Relaxed structures from a DFT study of an O vacancy holding one H in amorphous In-Zn oxide (In:Zn = 1:5)

They can include metastable forms and reference structures, such as a clean host or a free molecule. Learned potentials proposed many of the starting structures, and made any amorphous part.

A periodic cell (In12O78Zn60), relaxed in r2SCAN:
150
Lattice="12.2896 0 0 0 12.2896 0 0 0 12.2896" pbc="T T T"
Zn 9.562 5.131 0.026
Zn 5.803 0.089 0.118
O 3.901 0.454 0.206
Zn 6.856 3.286 0.319
O 0.826 8.012 0.333
O 0.43 1.526 0.615
O 10.518 6.955 0.616
Zn 11.274 8.803 0.556
O 7.151 1.306 0.698
O 9.217 9.57 0.696
O 10.015 0.537 0.901
Zn 2.45 5.025 0.88
O 6.57 7.231 0.94
O 6.532 10.724 0.959
Zn 4.639 7.691 1.22
O 3.025 3.196 1.35
Zn 2.813 11.62 1.312
Zn 7.623 8.815 1.37
O 0.697 5.501 1.64
O 11.721 10.499 1.677
Zn 9.843 11.029 1.777
O 6.233 4.198 1.856
Zn 11.213 1.578 1.983
O 8.867 5.256 1.977
O 3.33 6.484 1.972
Zn 1.437 7.297 2.015
Zn 8.168 0.776 2.213
Zn 1.535 2.188 2.163
Zn 7.031 5.871 2.293
Zn 4.657 3.419 2.457
Zn 10.218 6.764 2.476
O 4.796 9.053 2.66
Zn 6.168 10.52 2.819
O 11.026 3.146 3.05
O 2.854 11.235 3.129
O 0.353 0.842 3.191
O 7.456 9.034 3.299
Zn 0.165 4.813 3.383
O 1.328 8.643 3.395
O 9.069 11.708 3.426
Zn 3.128 9.311 3.488
Zn 12.045 9.8 3.459
O 4.663 1.817 3.605
O 8.212 2.101 3.631
In 9.243 4.01 3.634
O 10.518 8.533 3.636
O 1.429 3.189 3.86
Zn 3.39 6.026 3.895
O 10.716 5.699 4.042
Zn 5.707 8.089 4.077
Zn 9.068 9.788 4.053
Zn 4.191 12.272 4.123
O 4.375 4.437 4.249
O 6.032 11.748 4.282
Zn 1.379 11.996 4.286
O 6.84 6.453 4.36
Zn 6.489 1.551 4.469
Zn 12.096 2.335 4.556
O 1.535 5.791 4.589
Zn 9.291 0.799 4.853
In 3.177 2.748 4.927
O 3.652 7.792 4.902
Zn 1.678 7.698 5.092
Zn 10.927 7.354 5.162
O 0.096 10.796 5.222
O 2.805 0.626 5.375
In 6.13 4.735 5.411
O 8.304 4.103 5.671
O 10.863 1.501 5.776
O 6.003 8.998 5.868
In 7.736 7.774 6.003
O 8.668 9.763 5.953
O 7.764 0.692 6.078
O 5.839 2.695 6.078
O 11.575 4.116 6.246
In 6.806 11.002 6.171
O 0.186 7.605 6.291
Zn 11.759 12.224 6.427
Zn 9.866 5.045 6.479
In 0.947 5.277 6.53
O 9.569 6.965 6.522
Zn 4.226 8.661 6.642
Zn 0.542 9.493 6.65
O 2.396 3.525 6.696
O 2.571 9.803 6.731
O 5.188 5.775 6.926
Zn 2.721 11.806 7.022
O 4.875 11.724 7.094
Zn 5.285 1.24 7.154
In 7.834 2.521 7.234
Zn 11.166 2.709 7.524
O 1.067 0.662 7.633
Zn 3.677 4.857 7.589
Zn 9.421 10.229 7.694
O 10.644 11.679 7.925
O 2.131 5.949 8.049
O 7.402 7.329 8.088
O 7.477 10.648 8.216
O 9.524 2.309 8.511
In 2.082 2.41 8.504
O 9.974 5.015 8.513
Zn 6.261 5.797 8.532
O 7.13 4.054 8.646
O 4.763 8.972 8.602
O 0.393 9.879 8.553
O 6.52 1.412 8.653
Zn 2.344 9.541 8.702
In 9.312 6.93 8.911
Zn 6.719 8.964 8.87
Zn 4.741 10.957 8.917
O 0.184 3.257 9.002
O 3.955 3.47 8.952
Zn 0.218 11.75 8.987
O 2.859 11.439 9.131
O 9.805 8.916 9.163
Zn 10.03 0.621 9.293
Zn 7.14 12.104 9.489
Zn 5.776 2.914 9.573
Zn 11.573 4.933 9.6
Zn 8.727 4.016 9.798
Zn 11.778 8.715 9.785
Zn 1.646 6.418 9.853
O 2.349 8.219 10.038
O 11.982 6.791 10.084
Zn 4.25 7.819 10.162
O 5.382 6.255 10.258
O 11.735 0.594 10.423
O 2.215 1.862 10.588
Zn 4.136 4.739 10.627
O 5.628 11.472 10.57
O 8.769 12.084 10.566
O 8.584 5.978 10.725
O 7.251 8.863 10.783
Zn 2.816 12.241 10.848
In 9.11 9.978 10.939
In 0.201 2.536 11.088
O 2.411 5.238 11.237
O 11.256 10.03 11.207
Zn 7.003 6.88 11.34
O 5.248 3.247 11.403
O 11.41 4.334 11.492
O 8.588 3.266 11.6
Zn 5.758 9.832 11.691
Zn 8.82 1.341 11.836
Zn 2.171 9.081 11.802
O 4.179 8.762 11.946
Zn 3.601 2.348 11.981
O 1.789 11.021 12.074
Zn 12.182 6.16 12.177
In 12.065 11.757 12.249

A periodic cell (HIn12O77Zn60, charge +1), relaxed in r2SCAN:
150
Lattice="12.2896 0 0 0 12.2896 0 0 0 12.2896" pbc="T T T"
Zn 9.56 5.108 0.011
In 12.066 11.807 0.032
Zn 5.786 0.116 0.102
O 3.889 0.485 0.153
Zn 6.881 3.311 0.311
O 0.805 8.045 0.324
Zn 11.264 8.802 0.528
O 0.403 1.547 0.616
O 10.501 6.944 0.603
O 7.134 1.34 0.684
O 9.262 9.566 0.651
O 10.032 0.532 0.876
Zn 2.439 4.999 0.978
O 6.585 7.29 0.954
O 6.575 10.771 0.98
Zn 4.645 7.725 1.232
Zn 2.841 11.65 1.283
O 3.019 3.171 1.361
Zn 7.657 8.86 1.39
O 6.072 4.34 1.667
O 0.682 5.516 1.654
O 11.697 10.477 1.653
Zn 9.821 11.042 1.76
Zn 11.169 1.609 1.988
O 8.822 5.242 1.971
O 3.329 6.521 1.99
Zn 1.444 7.316 1.987
Zn 8.095 0.762 2.213
Zn 1.519 2.157 2.151
Zn 6.999 5.89 2.298
Zn 4.678 3.396 2.465
Zn 10.197 6.757 2.462
O 4.791 9.093 2.666
Zn 6.169 10.542 2.837
O 10.99 3.131 3.097
O 2.812 11.249 3.103
O 0.295 0.811 3.18
O 7.459 9.049 3.313
Zn 0.158 4.809 3.406
O 1.323 8.639 3.394
Zn 12.024 9.753 3.418
O 9.055 11.728 3.398
Zn 3.114 9.329 3.478
O 4.607 1.809 3.61
O 8.154 2.12 3.603
In 9.219 4.027 3.645
O 10.492 8.524 3.642
O 1.401 3.163 3.824
Zn 3.419 6.018 3.9
O 10.707 5.709 4.025
Zn 5.679 8.11 4.082
Zn 9.068 9.815 4.058
Zn 4.143 12.27 4.125
O 4.39 4.423 4.242
O 5.995 11.774 4.293
Zn 1.319 11.977 4.28
O 6.797 6.457 4.372
Zn 6.454 1.528 4.519
Zn 12.095 2.309 4.569
O 1.562 5.745 4.596
Zn 9.278 0.872 4.787
In 3.144 2.751 4.901
O 3.654 7.793 4.902
Zn 1.676 7.645 5.048
Zn 10.931 7.342 5.163
O 0.044 10.726 5.215
O 2.719 0.585 5.394
In 6.12 4.725 5.45
O 8.314 4.114 5.664
O 10.901 1.425 5.809
O 5.994 9.049 5.865
In 7.725 7.813 5.957
O 8.668 9.796 5.954
O 7.848 0.67 6.071
O 5.89 2.674 6.061
O 11.571 4.115 6.204
In 6.784 11.078 6.202
O 0.212 7.533 6.295
Zn 11.353 11.941 6.298
Zn 9.869 5.056 6.456
O 9.546 6.981 6.511
O 2.298 3.488 6.638
In 0.971 5.253 6.557
Zn 4.232 8.649 6.639
Zn 0.588 9.428 6.62
O 2.577 9.796 6.727
O 5.102 5.68 6.982
Zn 2.903 11.742 6.967
O 4.933 11.872 7.132
In 7.792 2.495 7.216
Zn 5.055 1.479 7.421
Zn 11.134 2.739 7.489
Zn 3.68 4.611 7.629
H 1.3 0.806 7.665
Zn 9.345 10.138 7.733
O 7.345 7.348 8.041
O 10.578 11.62 7.998
O 2.165 5.716 8.17
O 7.461 10.637 8.236
In 2.029 2.277 8.442
O 9.507 2.353 8.478
O 4.093 2.827 8.505
O 9.995 5.025 8.493
Zn 6.214 5.819 8.541
O 0.367 9.727 8.524
O 7.107 4.094 8.645
O 4.736 9.027 8.592
O 6.613 1.44 8.702
Zn 2.343 9.584 8.723
In 9.235 6.902 8.853
Zn 6.681 8.966 8.873
Zn 4.752 11.02 8.925
O 0.15 3.202 8.971
O 2.843 11.489 9.055
O 9.831 8.851 9.18
Zn 9.978 0.711 9.289
Zn 12.019 11.276 9.369
Zn 7.149 12.111 9.496
Zn 5.8 2.942 9.6
Zn 11.585 4.902 9.584
Zn 8.723 4.012 9.766
Zn 11.802 8.521 9.78
Zn 1.776 6.363 9.924
O 2.351 8.23 10.039
O 12.108 6.683 10.16
Zn 4.264 7.909 10.177
O 5.473 6.392 10.303
O 11.699 0.581 10.418
O 2.195 1.921 10.579
O 5.639 11.477 10.58
O 8.787 12.089 10.564
O 8.601 5.98 10.706
O 7.265 8.907 10.775
Zn 2.76 12.282 10.795
In 9.12 9.992 10.905
In 0.184 2.522 11.064
Zn 4.428 5.025 11.131
O 11.311 10.109 11.071
O 2.593 5.276 11.341
O 5.225 3.297 11.374
Zn 7.11 6.963 11.384
O 11.402 4.301 11.488
O 8.585 3.268 11.58
Zn 5.78 9.86 11.724
Zn 8.819 1.343 11.841
Zn 2.161 9.11 11.803
Zn 3.557 2.393 11.951
O 4.176 8.817 11.969
O 1.777 11.059 12.048
Zn 12.169 6.131 12.196

A periodic cell (HIn12O77Zn60, charge +1), relaxed in HSE06:
150
Lattice="12.2896 0 0 0 12.2896 0 0 0 12.2896" pbc="T T T"
Zn 9.555 5.105 0.016
In 12.082 11.793 0.025
Zn 5.786 0.109 0.11
O 3.888 0.484 0.155
Zn 6.86 3.295 0.301
O 0.798 8.051 0.326
Zn 11.257 8.8 0.526
O 0.394 1.529 0.601
O 10.499 6.936 0.612
O 9.258 9.574 0.638
O 7.127 1.339 0.681
O 9.979 0.564 0.913
Zn 2.442 5.007 0.972
O 6.589 7.295 0.956
O 6.551 10.759 0.985
Zn 4.649 7.74 1.238
Zn 2.851 11.629 1.275
O 3.019 3.176 1.357
Zn 7.643 8.883 1.386
O 11.696 10.492 1.643
O 6.059 4.339 1.655
O 0.687 5.516 1.653
Zn 9.825 11.047 1.75
Zn 11.187 1.607 1.98
O 8.822 5.232 1.998
O 3.336 6.522 1.993
Zn 1.455 7.314 1.975
Zn 1.521 2.166 2.14
Zn 8.162 0.812 2.196
Zn 7 5.878 2.278
Zn 4.67 3.406 2.478
Zn 10.189 6.753 2.472
O 4.796 9.087 2.68
Zn 6.171 10.539 2.852
O 10.987 3.124 3.098
O 2.834 11.248 3.101
O 0.324 0.812 3.163
O 7.462 9.05 3.311
Zn 0.164 4.81 3.405
O 1.332 8.639 3.382
Zn 12.027 9.742 3.412
O 9.074 11.719 3.402
Zn 3.124 9.329 3.499
O 4.602 1.826 3.633
O 8.163 2.13 3.611
O 10.492 8.527 3.64
In 9.237 4.029 3.664
O 1.402 3.162 3.822
Zn 3.426 6.02 3.903
O 10.713 5.703 4.026
Zn 4.144 -0.001 4.131
Zn 5.693 8.114 4.093
Zn 9.062 9.816 4.067
O 4.393 4.424 4.26
O 5.993 11.777 4.304
Zn 1.338 11.974 4.272
O 6.799 6.457 4.401
Zn 6.464 1.526 4.526
Zn 12.097 2.286 4.543
O 1.57 5.736 4.603
Zn 9.269 0.865 4.791
In 3.131 2.759 4.897
O 3.654 7.795 4.907
Zn 1.673 7.634 5.027
Zn 10.92 7.337 5.165
O 0.06 10.732 5.212
O 2.717 0.595 5.402
In 6.122 4.725 5.459
O 8.318 4.115 5.664
O 10.913 1.418 5.799
O 6.002 9.052 5.874
In 7.721 7.812 5.97
O 8.657 9.785 5.958
O 7.846 0.667 6.079
O 5.917 2.682 6.064
O 11.563 4.143 6.231
In 6.784 11.079 6.204
O 0.216 7.538 6.274
Zn 11.381 11.948 6.304
Zn 9.854 5.064 6.482
In 0.972 5.247 6.546
O 9.536 6.988 6.515
O 2.29 3.479 6.63
Zn 4.236 8.659 6.638
Zn 0.593 9.423 6.618
O 2.579 9.793 6.729
O 5.107 5.657 6.99
Zn 2.918 11.732 6.961
O 4.94 11.874 7.132
In 7.794 2.494 7.218
Zn 5.072 1.483 7.411
Zn 11.144 2.737 7.479
Zn 3.669 4.604 7.617
H 1.29 0.819 7.675
Zn 9.338 10.137 7.733
O 7.35 7.348 8.045
O 10.583 11.61 7.991
O 2.145 5.696 8.16
O 7.457 10.641 8.227
In 2.022 2.282 8.443
O 9.509 2.349 8.457
O 4.077 2.814 8.492
O 9.982 5.042 8.515
Zn 6.219 5.82 8.542
O 0.362 9.717 8.522
O 7.103 4.089 8.644
O 4.742 9.032 8.599
O 6.62 1.441 8.696
Zn 2.334 9.594 8.723
In 9.222 6.906 8.868
Zn 6.685 8.971 8.868
Zn 4.745 11.02 8.923
O 0.149 3.189 8.978
O 2.842 11.491 9.057
O 9.822 8.846 9.191
Zn 9.979 0.706 9.271
Zn 11.995 11.255 9.376
Zn 7.145 12.109 9.492
Zn 5.784 2.936 9.58
Zn 11.573 4.89 9.597
Zn 8.707 4.024 9.769
Zn 11.798 8.506 9.77
Zn 1.778 6.36 9.913
O 2.354 8.227 10.027
O 12.113 6.671 10.163
Zn 4.263 7.916 10.175
O 5.472 6.397 10.3
O 11.687 0.57 10.434
O 2.183 1.923 10.577
O 5.637 11.485 10.575
O 8.79 12.087 10.553
O 8.595 5.993 10.714
Zn 2.756 0 10.796
O 7.27 8.922 10.772
In 9.12 9.998 10.905
In 0.175 2.504 11.056
Zn 4.441 5.029 11.136
O 11.304 10.109 11.069
O 2.61 5.294 11.341
O 5.215 3.292 11.356
Zn 7.102 6.981 11.379
O 11.41 4.278 11.492
O 8.579 3.276 11.579
Zn 5.775 9.868 11.711
Zn 8.8 1.345 11.831
Zn 2.158 9.097 11.791
Zn 3.552 2.389 11.95
O 4.175 8.817 11.967
O 1.778 11.053 12.044
Zn 12.163 6.127 12.2

A periodic cell (HIn12O77Zn60, charge +1), relaxed in r2SCAN:
150
Lattice="12.2896 0 0 0 12.2896 0 0 0 12.2896" pbc="T T T"
In 12.063 11.801 0.015
Zn 5.815 0.147 0.058
O 3.921 0.433 0.211
Zn 6.886 3.32 0.293
O 0.771 8.091 0.344
Zn 11.222 8.796 0.537
O 0.419 1.571 0.645
O 10.507 6.898 0.555
O 10.162 0.444 0.741
O 7.169 1.335 0.678
O 9.276 9.574 0.659
Zn 2.482 5.003 0.951
O 6.617 7.317 0.992
O 6.602 10.814 0.971
Zn 4.694 7.8 1.203
Zn 2.825 11.642 1.312
O 3.054 3.188 1.442
Zn 7.635 8.935 1.394
O 6.138 4.281 1.737
O 0.733 5.557 1.669
O 11.685 10.483 1.714
Zn 9.792 11.085 1.763
O 8.817 5.211 1.946
O 3.358 6.578 1.879
Zn 11.194 1.463 2.028
Zn 1.491 7.371 1.961
Zn 1.548 2.176 2.184
Zn 7.855 0.769 2.338
Zn 6.985 5.89 2.304
Zn 10.162 6.685 2.403
Zn 4.743 3.361 2.524
O 4.797 9.174 2.635
Zn 6.096 10.679 2.821
O 0.384 0.896 3.227
O 2.735 11.261 3.152
O 7.429 9.224 3.302
Zn 11.976 9.518 3.365
O 9.006 11.815 3.377
O 10.392 2.433 3.47
Zn 0.317 5.07 3.494
O 1.372 8.578 3.48
Zn 3.145 9.353 3.503
O 7.714 2.227 3.594
In 9.047 3.987 3.615
O 10.373 8.417 3.58
O 1.168 3.305 3.792
Zn 3.59 6.238 3.762
O 4.202 1.989 3.875
O 10.75 5.559 3.923
Zn 5.799 8.224 4.053
Zn 9.074 9.874 4.053
Zn 3.928 0.122 4.181
O 4.557 4.644 4.171
Zn 1.054 11.731 4.154
O 5.814 11.901 4.291
O 6.901 6.516 4.37
Zn 12 2.369 4.648
Zn 9.263 1.113 4.679
Zn 6.236 1.612 4.677
O 1.823 5.736 4.698
In 2.966 3.455 4.829
O 3.827 7.846 4.842
Zn 10.847 7.222 5.072
Zn 1.876 7.713 5.239
O 12.122 10.578 5.187
In 6.169 4.829 5.529
O 2.354 0.159 5.591
O 8.28 4.104 5.682
O 6.079 9.055 5.892
O 7.859 0.712 6.019
O 11.004 1.397 5.988
In 7.793 7.828 6.003
O 8.734 9.824 5.957
H 2.215 1 6.055
O 0.144 7.46 6.137
O 5.778 2.779 6.216
O 11.573 4.102 6.241
In 6.792 11.1 6.172
Zn 11.184 11.85 6.255
Zn 9.837 4.963 6.526
O 9.568 6.904 6.507
In 0.846 5.389 6.629
Zn 0.384 9.335 6.625
O 2.369 3.791 6.739
Zn 4.473 8.205 6.727
O 2.484 9.386 6.668
O 5.162 6.08 6.936
Zn 3.016 11.239 6.978
O 4.921 11.758 7.099
In 7.733 2.468 7.246
Zn 4.808 1.419 7.429
Zn 11.243 2.671 7.57
Zn 3.618 5.172 7.634
Zn 9.32 10.132 7.781
O 2.075 6.252 8.041
O 10.59 11.572 8.04
O 7.414 7.365 8.088
O 7.446 10.672 8.232
O 9.497 2.341 8.494
In 2.53 2.469 8.532
O 10.045 4.998 8.535
O 0.322 9.621 8.517
O 7.147 4.135 8.609
Zn 6.239 5.86 8.602
O 4.762 8.927 8.605
Zn 2.287 9.284 8.647
O 6.405 1.462 8.653
O 0.366 3.17 8.939
In 9.279 6.869 8.917
Zn 6.716 8.98 8.899
Zn 4.717 10.922 8.93
O 4.057 3.929 9.044
O 2.756 11.257 9.035
O 9.797 8.845 9.22
Zn 10.024 0.698 9.303
Zn 12.075 11.222 9.356
Zn 7.101 12.175 9.465
Zn 5.776 3.04 9.564
Zn 11.648 4.82 9.597
Zn 8.746 3.966 9.76
Zn 11.746 8.504 9.85
Zn 1.719 6.362 9.94
O 12.043 6.658 10.165
O 2.363 8.182 10.152
Zn 4.276 7.883 10.254
O 11.788 0.563 10.362
O 5.45 6.358 10.354
O 5.593 11.505 10.545
O 8.743 12.12 10.534
O 2.337 1.868 10.636
O 8.569 5.959 10.718
Zn 2.791 12.217 10.744
Zn 4.228 4.861 10.815
O 7.255 8.923 10.809
In 9.1 10.035 10.92
In 0.321 2.488 11.038
O 11.302 10.111 11.076
O 2.425 5.207 11.325
O 5.269 3.243 11.419
Zn 7.076 6.944 11.406
O 11.465 4.24 11.48
O 8.618 3.263 11.589
Zn 5.784 9.91 11.716
Zn 2.149 9.148 11.829
Zn 8.862 1.338 11.887
O 4.179 8.896 11.978
Zn 3.649 2.346 12.056
O 1.774 11.08 12.062
Zn 9.575 5.075 12.25
Zn 12.196 6.095 12.198

A periodic cell (HIn12O77Zn60, charge +1), relaxed in HSE06:
150
Lattice="12.2896 0 0 0 12.2896 0 0 0 12.2896" pbc="T T T"
In 12.052 11.793 0.011
Zn 5.804 0.141 0.084
O 3.912 0.449 0.245
Zn 6.886 3.301 0.289
O 0.77 8.086 0.32
Zn 11.222 8.788 0.526
O 0.408 1.566 0.624
O 10.517 6.885 0.569
O 9.264 9.569 0.641
O 10.159 0.432 0.738
O 7.177 1.32 0.683
Zn 2.496 5.016 0.94
O 6.613 7.313 0.993
O 6.565 10.802 0.99
Zn 4.693 7.809 1.207
Zn 2.815 11.634 1.327
O 3.058 3.203 1.441
Zn 7.62 8.945 1.388
O 6.162 4.256 1.749
O 0.74 5.548 1.657
O 11.681 10.471 1.697
Zn 9.795 11.07 1.75
O 3.369 6.578 1.898
Zn 1.502 7.359 1.921
Zn 11.196 1.457 2.009
O 8.827 5.201 1.977
Zn 1.543 2.183 2.151
Zn 7.888 0.779 2.34
Zn 6.993 5.877 2.288
Zn 10.166 6.68 2.417
Zn 4.742 3.365 2.524
O 4.79 9.142 2.671
Zn 6.084 10.652 2.847
O 0.395 0.866 3.186
O 2.762 11.263 3.174
O 7.427 9.214 3.297
O 1.363 8.579 3.426
Zn 11.965 9.523 3.363
O 9.022 11.797 3.372
O 10.404 2.431 3.452
Zn 0.309 5.028 3.466
Zn 3.14 9.358 3.542
O 7.748 2.218 3.606
In 9.076 3.981 3.632
O 10.374 8.417 3.591
O 1.169 3.271 3.781
Zn 3.627 6.243 3.777
O 4.204 2.001 3.881
O 10.763 5.551 3.929
Zn 5.809 8.212 4.067
Zn 9.056 9.856 4.069
Zn 3.938 0.143 4.2
O 4.566 4.638 4.173
Zn 1.081 11.743 4.163
O 5.819 11.898 4.304
O 6.889 6.516 4.389
Zn 12.016 2.3 4.606
Zn 9.271 1.1 4.682
Zn 6.271 1.591 4.683
O 1.824 5.67 4.674
In 2.962 3.466 4.803
O 3.747 7.86 4.875
Zn 10.828 7.215 5.089
Zn 1.8 7.616 5.108
O 12.164 10.573 5.186
In 6.187 4.796 5.519
O 2.338 0.236 5.597
O 8.291 4.096 5.672
O 6.052 9.07 5.889
O 7.873 0.698 6.033
H 2.19 1.092 6.016
O 11.032 1.371 5.972
In 7.746 7.811 6.032
O 8.694 9.795 5.965
O 0.162 7.449 6.118
O 5.815 2.757 6.209
In 6.787 11.104 6.186
O 11.561 4.127 6.268
Zn 11.216 11.828 6.268
O 9.536 6.909 6.504
Zn 9.821 4.974 6.553
In 0.863 5.353 6.62
Zn 0.488 9.316 6.608
O 2.371 3.754 6.71
Zn 4.346 8.465 6.7
O 2.536 9.533 6.72
O 5.208 5.977 6.923
Zn 2.974 11.416 7.067
O 4.93 11.771 7.11
In 7.737 2.456 7.255
Zn 4.823 1.436 7.429
Zn 11.256 2.666 7.548
Zn 3.631 5.145 7.602
Zn 9.304 10.116 7.779
O 2.075 6.202 8.024
O 10.577 11.555 8.031
O 7.409 7.366 8.104
O 7.437 10.671 8.232
O 9.509 2.333 8.47
In 2.528 2.46 8.537
O 0.319 9.624 8.499
O 7.162 4.116 8.618
O 10.029 5.015 8.556
Zn 6.236 5.84 8.587
O 4.759 8.976 8.626
O 6.419 1.461 8.661
Zn 2.285 9.386 8.695
O 0.366 3.155 8.936
In 9.253 6.865 8.944
Zn 6.706 8.98 8.903
Zn 4.721 10.959 8.947
O 4.053 3.912 9.037
O 2.763 11.321 9.089
O 9.789 8.83 9.227
Zn 10.02 0.69 9.286
Zn 12.031 11.199 9.365
Zn 7.105 12.17 9.47
Zn 5.774 3.039 9.56
Zn 11.641 4.81 9.595
Zn 8.748 3.96 9.768
Zn 11.747 8.49 9.817
Zn 1.726 6.379 9.915
O 2.363 8.201 10.13
O 12.054 6.648 10.152
Zn 4.271 7.894 10.243
O 5.447 6.37 10.334
O 11.777 0.556 10.367
O 8.754 12.106 10.525
O 5.603 11.522 10.563
O 2.323 1.901 10.652
O 8.561 5.965 10.738
Zn 4.234 4.864 10.788
O 7.256 8.933 10.81
Zn 2.774 12.26 10.797
In 9.101 10.027 10.915
In 0.305 2.475 11.024
O 11.295 10.107 11.065
O 2.455 5.262 11.325
O 5.271 3.25 11.416
Zn 7.056 6.952 11.399
O 11.471 4.223 11.473
O 8.627 3.255 11.593
Zn 5.779 9.916 11.71
Zn 2.147 9.148 11.818
Zn 8.857 1.323 11.884
O 4.176 8.895 11.978
Zn 3.652 2.361 12.059
O 1.762 11.083 12.083
Zn 12.197 6.088 12.186
Zn 9.575 5.075 12.259

A periodic cell (HIn12O77Zn60, charge +1), relaxed in r2SCAN:
150
Lattice="12.2896 0 0 0 12.2896 0 0 0 12.2896" pbc="T T T"
In 12.062 11.846 0.008
Zn 5.761 0.06 0.127
O 3.886 0.464 0.187
O 0.831 8.061 0.324
Zn 11.305 8.858 0.527
O 0.439 1.605 0.574
Zn 6.884 3.243 0.558
O 10.561 7.01 0.596
O 9.257 9.592 0.662
O 10.119 0.496 0.781
O 7.111 1.247 0.812
Zn 2.454 4.996 0.896
O 6.587 7.248 0.949
O 6.545 10.726 0.989
Zn 4.638 7.696 1.222
Zn 2.799 11.649 1.301
O 3.05 3.2 1.423
Zn 7.641 8.863 1.367
O 0.667 5.474 1.584
O 11.702 10.507 1.645
Zn 9.826 11.08 1.769
Zn 11.168 1.644 1.912
O 8.858 5.239 1.857
O 3.327 6.476 1.962
Zn 1.441 7.276 1.975
O 6.312 4.138 2.105
Zn 1.518 2.188 2.17
Zn 7.032 5.909 2.307
Zn 7.896 0.631 2.396
Zn 10.181 6.778 2.445
Zn 4.636 3.423 2.569
O 4.75 9.052 2.669
Zn 6.096 10.509 2.845
O 0.277 0.827 3.124
O 10.942 3.125 3.064
O 2.799 11.257 3.127
Zn 0.094 4.789 3.344
O 1.303 8.637 3.343
O 7.416 9.047 3.287
Zn 11.996 9.732 3.391
O 9.055 11.717 3.434
Zn 3.086 9.333 3.49
In 9.135 4.002 3.57
O 10.444 8.52 3.587
O 8.107 2.085 3.674
O 4.563 1.833 3.757
O 1.372 3.156 3.878
Zn 3.347 6.015 3.882
O 10.623 5.681 3.996
Zn 5.663 8.075 4.072
Zn 9.014 9.789 4.053
Zn 4.09 0 4.181
O 4.327 4.452 4.311
O 6.817 6.455 4.339
O 5.967 11.777 4.283
Zn 1.259 11.983 4.255
Zn 12.041 2.291 4.54
O 1.459 5.783 4.504
Zn 6.387 1.561 4.653
Zn 9.238 0.898 4.849
O 3.599 7.774 4.905
In 3.089 2.774 5.025
Zn 1.619 7.667 5.017
Zn 10.822 7.342 5.117
O 12.288 10.706 5.172
O 2.587 0.587 5.444
In 6.113 4.715 5.408
O 8.255 4.081 5.642
O 10.904 1.385 5.819
O 5.963 9.027 5.847
In 7.658 7.766 6.003
O 8.642 9.758 5.956
O 7.777 0.687 6.117
O 5.782 2.706 6.231
O 11.532 4.065 6.159
O 0.104 7.571 6.2
In 6.763 11.044 6.197
Zn 11.259 11.864 6.253
Zn 9.825 5.001 6.403
In 0.842 5.319 6.477
O 9.493 6.926 6.495
Zn 4.208 8.637 6.632
Zn 0.565 9.424 6.59
O 2.418 3.801 6.692
O 2.557 9.798 6.703
O 5.28 5.909 6.894
Zn 2.937 11.743 6.975
O 4.957 11.797 7.149
In 7.712 2.505 7.282
Zn 3.578 5.317 7.397
Zn 11.195 2.709 7.501
Zn 4.882 1.427 7.563
Zn 9.327 10.104 7.74
O 1.992 6.203 7.963
O 10.56 11.596 7.989
O 7.386 7.363 8.104
O 7.455 10.613 8.235
O 9.524 2.341 8.459
In 2.508 2.492 8.48
O 10.09 5.022 8.455
O 0.337 9.695 8.492
H 4.896 3.723 8.629
Zn 6.261 5.811 8.567
O 4.715 9 8.6
O 7.169 4.097 8.706
Zn 2.311 9.544 8.686
O 6.462 1.469 8.793
In 9.285 6.879 8.831
O 0.355 3.178 8.879
Zn 6.657 8.96 8.903
Zn 4.673 10.98 8.945
O 4.066 4.088 8.974
O 2.741 11.478 9.033
O 9.842 8.83 9.187
Zn 9.972 0.692 9.292
Zn 12.02 11.247 9.354
Zn 11.704 4.867 9.515
Zn 7.094 12.081 9.459
Zn 8.917 4.016 9.762
Zn 11.805 8.514 9.786
Zn 1.771 6.41 9.866
Zn 6.502 2.84 10.137
O 2.346 8.264 10.065
O 12.091 6.666 10.168
Zn 4.25 7.879 10.2
O 5.471 6.385 10.306
O 11.739 0.587 10.354
O 8.75 12.039 10.518
O 2.32 1.988 10.609
O 5.599 11.452 10.58
O 8.632 5.941 10.703
Zn 2.756 0.03 10.774
Zn 4.328 4.877 10.831
O 7.27 8.877 10.798
In 9.123 9.964 10.908
In 0.264 2.519 10.982
O 11.318 10.116 11.059
O 8.204 2.978 11.311
O 2.511 5.274 11.264
O 11.284 4.227 11.369
Zn 7.086 6.913 11.359
O 5.29 3.319 11.548
Zn 5.774 9.829 11.712
Zn 2.173 9.149 11.815
Zn 8.741 1.195 11.894
Zn 3.637 2.378 12.046
O 4.171 8.806 11.982
O 1.77 11.093 12.037
Zn 12.225 6.169 12.15
Zn 9.656 5.307 12.276
